Relaxed crystal structures

MgNiGe3As4 (P63/mmc), relaxed in r2SCAN+rVV10:
{"group": "P6_3/mmc", "cell": {"a": 3.831, "c": 28.025}, "sites": [["Mg", "2a", 0, 0, 0], ["Ni", "2c", "1/3", "2/3", 0.25], ["Ge", "2b", 0, 0, 0.25], ["Ge", "4f", "1/3", "2/3", 0.1689], ["As", "4e", 0, 0, 0.1195], ["As", "4f", "1/3", "2/3", 0.5595]]}

MgNiGe3As4 (P1), relaxed in r2SCAN+rVV10:
{"group": "P1", "cell": {"a": 5.308, "b": 5.917, "c": 6.528, "alpha": 83.68, "beta": 68.67, "gamma": 69.63}, "sites": [["Ni", "1a", 0, 0, 0], ["Ge", "1a", 0.6614, 0.3943, 0.1094], ["Ge", "1a", 0.3312, 0.2036, 0.7806], ["Ge", "1a", 0.1592, 0.022, 0.3004], ["As", "1a", 0.3315, 0.583, 0.9016], ["As", "1a", 0.6728, 0.7787, 0.213], ["As", "1a", 0.852, 0.9745, 0.6985], ["Mg", "1a", 0.7486, 0.6292, 0.5747], ["As", "1a", 0.2636, 0.3447, 0.4267]]}

MgNiGe3As4 (P3m1), relaxed in r2SCAN+rVV10:
{"group": "P3m1", "cell": {"a": 3.838, "c": 14.79}, "sites": [["Mg", "1a", 0, 0, 0], ["As", "1b", "1/3", "2/3", 0.0868], ["Ge", "1b", "1/3", "2/3", 0.2455], ["Ge", "1c", "2/3", "1/3", 0.3073], ["As", "1c", "2/3", "1/3", 0.4716], ["Ni", "1a", 0, 0, 0.5388], ["As", "1b", "1/3", "2/3", 0.6068], ["Ge", "1b", "1/3", "2/3", 0.7791], ["As", "1c", "2/3", "1/3", 0.8618]]}

MgNiGe3As4 (P3m1), no spin, relaxed in r2SCAN+rVV10:
{"group": "P3m1", "cell": {"a": 3.818, "c": 14.837}, "sites": [["Ni", "1a", 0, 0, 0], ["As", "1b", "1/3", "2/3", 0.0606], ["Ge", "1b", "1/3", "2/3", 0.2238], ["Ge", "1c", "2/3", "1/3", 0.287], ["As", "1c", "2/3", "1/3", 0.4454], ["Mg", "1a", 0, 0, 0.5484], ["As", "1b", "1/3", "2/3", 0.6493], ["Ge", "1b", "1/3", "2/3", 0.8068], ["As", "1c", "2/3", "1/3", 0.8936]]}

MgNiGe3As4 (P21), relaxed in r2SCAN+rVV10:
{"group": "P2_1", "cell": {"a": 5.915, "b": 5.851, "c": 10.312, "beta": 96.44}, "sites": [["Ni", "2a", 0.2393, 0.5, 0.0029], ["As", "2a", 0.6194, 0.6349, 0.0492], ["As", "2a", 0.1468, 0.8782, 0.0606], ["As", "2a", 0.159, 0.4059, 0.2232], ["As", "2a", 0.8352, 0.0848, 0.2196], ["Mg", "2a", 0.475, 0.7543, 0.2735], ["Ge", "2a", 0.4884, 0.2148, 0.3543], ["Ge", "2a", 0.9904, 0.7299, 0.3585], ["Ge", "2a", 0.7359, 0.4829, 0.4963]]}

MgNiGe3As4 (P1), no spin, relaxed in r2SCAN+rVV10:
{"group": "P1", "cell": {"a": 5.678, "b": 5.833, "c": 11.627, "alpha": 84.72, "beta": 93.63, "gamma": 88.75}, "sites": [["Ni", "1a", 0, 0, 0], ["Ni", "1a", 0.4867, 0.4986, -0.0161], ["As", "1a", 0.5985, 0.8733, 0.015], ["As", "1a", 0.8495, 0.3477, 0.0304], ["As", "1a", 0.3346, 0.1692, 0.8988], ["As", "1a", 0.113, 0.6336, 0.9736], ["As", "1a", 0.5105, 0.3364, 0.1815], ["As", "1a", 0.2928, 0.9807, 0.162], ["Mg", "1a", 0.4151, 0.6459, 0.3246], ["Mg", "1a", 0.9003, 0.1244, 0.2891], ["As", "1a", 0.7072, 0.8534, 0.4487], ["As", "1a", 0.1646, 0.3502, 0.4274], ["Ge", "1a", 0.9593, 0.554, 0.568], ["Ge", "1a", 0.4329, 0.087, 0.5589], ["Ge", "1a", 0.2157, 0.8011, 0.683], ["Ge", "1a", 0.7042, 0.2986, 0.6872], ["Ge", "1a", 0.5705, 0.623, 0.793], ["Ge", "1a", 0.8885, 0.938, 0.7968]]}

MgNiGe3As4 (P-1), relaxed in r2SCAN+rVV10:
{"group": "P-1", "cell": {"a": 5.812, "b": 5.793, "c": 45.433, "alpha": 91.47, "beta": 91.15, "gamma": 89.94}, "sites": [["Ni", "2i", 0.0044, 0.1842, 0.0311], ["Ni", "2i", 0.507, 0.6832, 0.0311], ["Ni", "2i", 0.0131, 0.5465, 0.0935], ["Ni", "2i", 0.5122, 0.0417, 0.0915], ["As", "2i", 0.369, 0.3097, 0.0184], ["As", "2i", 0.1339, 0.8104, 0.0186], ["As", "2i", 0.6395, 0.0593, 0.0437], ["As", "2i", 0.8752, 0.5553, 0.0451], ["As", "2i", 0.3866, 0.6608, 0.0808], ["As", "2i", 0.1396, 0.1729, 0.082], ["As", "2i", 0.6527, 0.4093, 0.1084], ["As", "2i", 0.8756, 0.9185, 0.108], ["Ge", "2i", 0.4515, 0.9179, 0.1401], ["As", "2i", 0.1519, 0.5907, 0.1432], ["Ge", "2i", 0.353, 0.2845, 0.1716], ["Mg", "2i", 0.8405, 0.8159, 0.172], ["As", "2i", 0.5711, 0.5607, 0.2036], ["As", "2i", 0.0972, 0.0862, 0.2052], ["Mg", "2i", 0.8356, 0.3318, 0.2382], ["Ge", "2i", 0.3309, 0.8193, 0.234], ["As", "2i", 0.0978, 0.6079, 0.2679], ["As", "2i", 0.5876, 0.0483, 0.2661], ["Mg", "2i", 0.3502, 0.3301, 0.2975], ["Ge", "2i", 0.8452, 0.8396, 0.2986], ["As", "2i", 0.6297, 0.5796, 0.3292], ["As", "2i", 0.0769, 0.1025, 0.3297], ["Mg", "2i", 0.3454, 0.8329, 0.3576], ["Ge", "2i", 0.8483, 0.3418, 0.363], ["As", "2i", 0.1093, 0.5942, 0.3934], ["Ge", "2i", 0.5933, 0.0986, 0.3912], ["Ge", "2i", 0.3688, 0.3537, 0.4244], ["Ge", "2i", 0.8578, 0.8656, 0.423], ["Ge", "2i", 0.6167, 0.6207, 0.4541], ["Ge", "2i", 0.1196, 0.1114, 0.4543], ["Ge", "2i", 0.8718, 0.3726, 0.4843], ["Ge", "2i", 0.3733, 0.8711, 0.485]]}

MgNiGe3As4 (P21), relaxed in r2SCAN+rVV10:
{"group": "P2_1", "cell": {"a": 5.846, "b": 5.753, "c": 44.906, "beta": 95.29}, "sites": [["Ni", "2a", 0.9557, 0.0039, 0.0318], ["Ni", "2a", 0.4545, 0.5062, 0.0317], ["Ni", "2a", 0.3635, 0.0039, 0.0949], ["Ni", "2a", 0.8616, 0.5, 0.0955], ["As", "2a", 0.0758, 0.3731, 0.0186], ["As", "2a", 0.5763, 0.1365, 0.0187], ["As", "2a", 0.8342, 0.6348, 0.0455], ["As", "2a", 0.3341, 0.8743, 0.045], ["As", "2a", 0.4828, 0.3748, 0.0819], ["As", "2a", 0.9858, 0.1319, 0.0824], ["As", "2a", 0.2435, 0.6334, 0.109], ["As", "2a", 0.7415, 0.874, 0.1079], ["As", "2a", 0.7702, 0.3852, 0.1466], ["As", "2a", 0.416, 0.1172, 0.1472], ["Ge", "2a", 0.0743, 0.1917, 0.179], ["Mg", "2a", 0.5378, 0.7126, 0.1724], ["Mg", "2a", 0.0262, 0.7597, 0.1553], ["As", "2a", 0.3015, 0.4745, 0.2108], ["As", "2a", 0.8115, -0.0381, 0.2117], ["Ge", "2a", 0.5683, 0.2077, 0.243], ["Ge", "2a", 0.0701, 0.7095, 0.2444], ["Ge", "2a", 0.3436, -0.0409, 0.2746], ["Ge", "2a", 0.8387, 0.4568, 0.2743], ["Ge", "2a", 0.1111, 0.2068, 0.3053], ["Ge", "2a", 0.615, 0.7094, 0.3054], ["As", "2a", 0.3845, 0.459, 0.3365], ["As", "2a", 0.8852, -0.0422, 0.3371], ["Mg", "2a", 0.6583, 0.2092, 0.3718], ["Mg", "2a", 0.1608, 0.7074, 0.3719], ["As", "2a", 0.4343, -0.0415, 0.4066], ["As", "2a", 0.9341, 0.458, 0.4066], ["Ge", "2a", 0.206, 0.2078, 0.4382], ["Ge", "2a", 0.7066, 0.7081, 0.4382], ["Ge", "2a", 0.478, 0.458, 0.469], ["Ge", "2a", 0.9781, -0.0421, 0.469], ["Ge", "2a", 0.7498, 0.208, 0.5]]}

MgNiGe3As4 (P3m1), relaxed in r2SCAN+rVV10:
{"group": "P3m1", "cell": {"a": 3.852, "c": 118.653}, "sites": [["As", "1a", 0, 0, 0], ["Ge", "1b", "1/3", "2/3", 0.0091], ["As", "1b", "1/3", "2/3", 0.0291], ["Mg", "1c", "2/3", "1/3", 0.0364], ["Mg", "1b", "1/3", "2/3", 0.0524], ["As", "1c", "2/3", "1/3", 0.0609], ["Mg", "1a", 0, 0, 0.0744], ["As", "1b", "1/3", "2/3", 0.0878], ["Mg", "1c", "2/3", "1/3", 0.0964], ["Mg", "1b", "1/3", "2/3", 0.1122], ["As", "1c", "2/3", "1/3", 0.1208], ["Mg", "1a", 0, 0, 0.1342], ["As", "1b", "1/3", "2/3", 0.1477], ["Mg", "1c", "2/3", "1/3", 0.1563], ["Mg", "1b", "1/3", "2/3", 0.1724], ["As", "1c", "2/3", "1/3", 0.1821], ["Ni", "1a", 0, 0, 0.1905], ["As", "1b", "1/3", "2/3", 0.2021], ["Ni", "1a", 0, 0, 0.2111], ["As", "1c", "2/3", "1/3", 0.2213], ["Ni", "1a", 0, 0, 0.2312], ["As", "1b", "1/3", "2/3", 0.2412], ["Ni", "1a", 0, 0, 0.2512], ["As", "1c", "2/3", "1/3", 0.2612], ["Ni", "1a", 0, 0, 0.2712], ["As", "1b", "1/3", "2/3", 0.2812], ["Ni", "1a", 0, 0, 0.2912], ["As", "1c", "2/3", "1/3", 0.301], ["Ni", "1a", 0, 0, 0.3112], ["As", "1b", "1/3", "2/3", 0.3208], ["Ni", "1a", 0, 0, 0.3317], ["As", "1c", "2/3", "1/3", 0.3392], ["Ge", "1c", "2/3", "1/3", 0.3597], ["Ge", "1a", 0, 0, 0.3671], ["Ge", "1a", 0, 0, 0.3877], ["Ge", "1b", "1/3", "2/3", 0.395], ["Ge", "1b", "1/3", "2/3", 0.4156], ["Ge", "1c", "2/3", "1/3", 0.423], ["Ge", "1c", "2/3", "1/3", 0.4435], ["As", "1a", 0, 0, 0.4527], ["As", "1b", "1/3", "2/3", 0.4761], ["Ge", "1c", "2/3", "1/3", 0.4853], ["Ge", "1c", "2/3", "1/3", 0.506], ["As", "1b", "1/3", "2/3", 0.5152], ["As", "1c", "2/3", "1/3", 0.5419], ["Ge", "1b", "1/3", "2/3", 0.5511], ["Ge", "1b", "1/3", "2/3", 0.5719], ["As", "1c", "2/3", "1/3", 0.5811], ["As", "1b", "1/3", "2/3", 0.6077], ["Ge", "1c", "2/3", "1/3", 0.617], ["Ge", "1c", "2/3", "1/3", 0.6377], ["As", "1b", "1/3", "2/3", 0.6469], ["As", "1c", "2/3", "1/3", 0.6736], ["Ge", "1b", "1/3", "2/3", 0.6828], ["Ge", "1b", "1/3", "2/3", 0.7035], ["As", "1c", "2/3", "1/3", 0.7127], ["As", "1b", "1/3", "2/3", 0.7394], ["Ge", "1c", "2/3", "1/3", 0.7486], ["Ge", "1c", "2/3", "1/3", 0.7693], ["As", "1b", "1/3", "2/3", 0.7785], ["As", "1c", "2/3", "1/3", 0.8052], ["Ge", "1b", "1/3", "2/3", 0.8144], ["Ge", "1b", "1/3", "2/3", 0.8351], ["As", "1c", "2/3", "1/3", 0.8444], ["As", "1b", "1/3", "2/3", 0.871], ["Ge", "1c", "2/3", "1/3", 0.8803], ["Ge", "1c", "2/3", "1/3", 0.901], ["As", "1b", "1/3", "2/3", 0.9102], ["As", "1c", "2/3", "1/3", 0.9369], ["Ge", "1b", "1/3", "2/3", 0.9462], ["Ge", "1b", "1/3", "2/3", 0.9669], ["As", "1c", "2/3", "1/3", 0.9761]]}

MgNiGe3As4 (P-1), relaxed in r2SCAN+rVV10:
{"group": "P-1", "cell": {"a": 5.802, "b": 5.803, "c": 44.9, "alpha": 93.04, "beta": 89.8, "gamma": 90.67}, "sites": [["Ni", "2i", 0.0003, 0.2009, 0.032], ["Ni", "2i", 0.4975, 0.7009, 0.0316], ["Ni", "2i", -0.0045, 0.5989, 0.0964], ["Ni", "2i", 0.4984, 0.0964, 0.0964], ["As", "2i", 0.3688, 0.3218, 0.0183], ["As", "2i", 0.1293, 0.8229, 0.0182], ["As", "2i", 0.6292, 0.0777, 0.0456], ["As", "2i", 0.8645, 0.5761, 0.0458], ["As", "2i", 0.3618, 0.7256, 0.0812], ["As", "2i", 0.1367, 0.2306, 0.0815], ["Ge", "2i", 0.6177, 0.4776, 0.1076], ["As", "2i", 0.8727, 0.9771, 0.1072], ["As", "2i", 0.421, 0.0505, 0.1475], ["As", "2i", 0.0529, 0.5447, 0.1475], ["As", "2i", 0.4706, 0.6274, 0.1574], ["As", "2i", 0.0088, 0.1185, 0.1572], ["Mg", "2i", 0.4453, 0.3016, 0.2009], ["Mg", "2i", 0.8924, 0.7749, 0.1998], ["As", "2i", 0.6386, 0.0288, 0.2335], ["As", "2i", 0.1146, 0.4853, 0.23], ["Ge", "2i", 0.8887, 0.2684, 0.2645], ["Mg", "2i", 0.3741, 0.764, 0.2625], ["As", "2i", 0.122, 0.0329, 0.2967], ["As", "2i", 0.6573, 0.5409, 0.2956], ["Mg", "2i", 0.3749, 0.3171, 0.3265], ["Ge", "2i", 0.8719, 0.8108, 0.3284], ["Ge", "2i", 0.6198, 0.0664, 0.3591], ["As", "2i", 0.124, 0.5807, 0.3608], ["Ge", "2i", 0.8738, 0.3249, 0.391], ["Ge", "2i", 0.3817, 0.8355, 0.3923], ["Ge", "2i", 0.1304, 0.098, 0.4228], ["Ge", "2i", 0.6247, 0.587, 0.4225], ["Ge", "2i", 0.3775, 0.3563, 0.4543], ["Ge", "2i", 0.8742, 0.8562, 0.4529], ["Ge", "2i", 0.6268, 0.1167, 0.4845], ["Ge", "2i", 0.1242, 0.6203, 0.4844]]}

MgNiGe3As4 (P-1), no spin, relaxed in r2SCAN+rVV10:
{"group": "P-1", "cell": {"a": 5.771, "b": 5.794, "c": 45.287, "alpha": 92.65, "beta": 89.92, "gamma": 91.01}, "sites": [["Ni", "2i", -0.0035, 0.1933, 0.0312], ["Ni", "2i", 0.5011, 0.6933, 0.0312], ["Ni", "2i", -0.0103, 0.5932, 0.0957], ["Ni", "2i", 0.504, 0.0941, 0.0958], ["As", "2i", 0.3665, 0.3166, 0.0191], ["As", "2i", 0.1335, 0.8181, 0.0191], ["As", "2i", 0.6282, 0.0671, 0.0455], ["As", "2i", 0.8668, 0.5653, 0.0455], ["Ge", "2i", 0.3535, 0.7261, 0.0801], ["Ge", "2i", 0.1438, 0.2285, 0.08], ["As", "2i", 0.6139, 0.4743, 0.1064], ["As", "2i", 0.8766, 0.972, 0.1055], ["As", "2i", 0.4282, 0.0373, 0.1453], ["As", "2i", 0.0538, 0.5337, 0.1452], ["As", "2i", 0.4764, 0.6132, 0.1556], ["As", "2i", 0.0121, 0.1052, 0.1553], ["Mg", "2i", 0.4024, 0.2827, 0.1973], ["Mg", "2i", 0.8682, 0.7658, 0.1932], ["As", "2i", 0.6315, 0.0223, 0.2298], ["As", "2i", 0.1207, 0.5303, 0.2286], ["Ge", "2i", 0.8782, 0.2882, 0.2614], ["Ge", "2i", 0.3727, 0.789, 0.2612], ["As", "2i", 0.1275, 0.0511, 0.2921], ["As", "2i", 0.6251, 0.5496, 0.2916], ["Mg", "2i", 0.378, 0.3135, 0.3271], ["Mg", "2i", 0.8747, 0.8122, 0.3268], ["As", "2i", 0.6263, 0.0745, 0.3612], ["As", "2i", 0.1253, 0.5752, 0.361], ["Ge", "2i", 0.8759, 0.3364, 0.3927], ["Ge", "2i", 0.3752, 0.8363, 0.3927], ["Ge", "2i", 0.1255, 0.0973, 0.423], ["Ge", "2i", 0.6252, 0.5972, 0.423], ["Ge", "2i", 0.3754, 0.3584, 0.454], ["Ge", "2i", 0.8751, 0.8584, 0.4539], ["Ge", "2i", 0.6252, 0.1194, 0.4845], ["Ge", "2i", 0.125, 0.6194, 0.4845]]}

MgNiGe3As4 (C2/m), relaxed in r2SCAN+rVV10:
{"group": "C2/m", "cell": {"a": 28.993, "b": 3.788, "c": 6.745, "beta": 99.06}, "sites": [["Mg", "4i", 0.1284, 0, 0.0513], ["Ni", "4i", 0.1843, 0, 0.7039], ["Ge", "4i", 0.1051, 0, 0.5572], ["Ge", "4i", 0.2652, 0, 0.7654], ["Ge", "4i", 0.4986, 0, 0.6784], ["As", "4i", 0.0456, 0, 0.8095], ["As", "4i", 0.1944, 0, 0.3669], ["As", "4i", 0.3172, 0, 0.1021], ["As", "4i", 0.4157, 0, 0.6878]]}
